Relaxed crystal structures

HoBi2O4Br (P4/mmm), relaxed in PBE:
{"group": "P4/mmm", "cell": {"a": 3.904, "c": 9.359}, "sites": [["Ho", "1a", 0, 0, 0], ["Bi", "2h", 0.5, 0.5, 0.2665], ["O", "4i", 0, 0.5, 0.1466], ["Br", "1b", 0, 0, 0.5]]}

TmOCl (P4/nmm), relaxed in PBE:
{"group": "P4/nmm", "origin": 2, "cell": {"a": 3.734, "c": 8.441}, "sites": [["Tm", "2c", 0.25, 0.25, 0.1341], ["O", "2a", 0.75, 0.25, 0], ["Cl", "2c", 0.25, 0.25, 0.6881]]}
